Relaxed crystal structures

ZrPt2Zn (Fm-3m), relaxed in r2SCAN:
{"group": "Fm-3m", "cell": {"a": 6.423}, "sites": [["Pt", "8c", 0.25, 0.25, 0.25], ["Zn", "4b", 0.5, 0.5, 0.5], ["Zr", "4a", 0, 0, 0]]}

TiPt2Zn (Fm-3m), relaxed in r2SCAN:
{"group": "Fm-3m", "cell": {"a": 6.208}, "sites": [["Pt", "8c", 0.25, 0.25, 0.25], ["Zn", "4b", 0.5, 0.5, 0.5], ["Ti", "4a", 0, 0, 0]]}

Pt2CuZn (P4/mmm), relaxed in r2SCAN:
{"group": "P4/mmm", "cell": {"a": 3.962, "c": 3.518}, "sites": [["Pt", "2e", 0, 0.5, 0.5], ["Zn", "1a", 0, 0, 0], ["Cu", "1c", 0.5, 0.5, 0]]}

Pt3Cu2Zn (Cmmm), relaxed in r2SCAN:
{"group": "Cmmm", "cell": {"a": 3.94, "b": 11.82, "c": 3.525}, "sites": [["Zn", "2a", 0, 0, 0], ["Cu", "4i", 0, 0.3316, 0], ["Pt", "2c", 0.5, 0, 0.5], ["Pt", "4j", 0, 0.1673, 0.5]]}

NiPt2Zn (P4/mmm), relaxed in r2SCAN:
{"group": "P4/mmm", "cell": {"a": 3.922, "c": 3.544}, "sites": [["Pt", "2e", 0, 0.5, 0.5], ["Zn", "1a", 0, 0, 0], ["Ni", "1c", 0.5, 0.5, 0]]}

Pt2CuZn (I4/mmm), relaxed in r2SCAN:
{"group": "I4/mmm", "cell": {"a": 3.978, "c": 6.972}, "sites": [["Pt", "4d", 0, 0.5, 0.25], ["Zn", "2a", 0, 0, 0], ["Cu", "2b", 0, 0, 0.5]]}

Pt3Cu2Zn (Immm), relaxed in r2SCAN:
{"group": "Immm", "cell": {"a": 3.961, "b": 11.861, "c": 6.986}, "sites": [["Zn", "4g", 0, 0.3334, 0], ["Cu", "2a", 0, 0, 0], ["Cu", "2c", 0.5, 0.5, 0], ["Cu", "4h", 0, 0.3349, 0.5], ["Pt", "4j", 0.5, 0, 0.2494], ["Pt", "8l", 0, 0.1663, 0.2498]]}

Pt2CuZn (Fm-3m), relaxed in r2SCAN:
{"group": "Fm-3m", "cell": {"a": 6.029}, "sites": [["Pt", "8c", 0.25, 0.25, 0.25], ["Zn", "4a", 0, 0, 0], ["Cu", "4b", 0.5, 0.5, 0.5]]}

Pt3Cu2Zn (P-3m1), relaxed in r2SCAN:
{"group": "P-3m1", "cell": {"a": 4.251, "c": 5.21}, "sites": [["Zn", "1a", 0, 0, 0], ["Cu", "2d", "1/3", "2/3", 0.3379], ["Pt", "1b", 0, 0, 0.5], ["Pt", "2d", "1/3", "2/3", 0.8337]]}

Pt5Cu3Zn2 (R-3m), relaxed in r2SCAN:
{"group": "R-3m", "cell": {"a": 4.254, "c": 26.087}, "sites": [["Cu", "3a", 0, 0, 0], ["Cu", "6c", 0, 0, 0.1989], ["Zn", "6c", 0, 0, 0.4001], ["Pt", "3b", 0, 0, 0.5], ["Pt", "6c", 0, 0, 0.0999], ["Pt", "6c", 0, 0, 0.3]]}
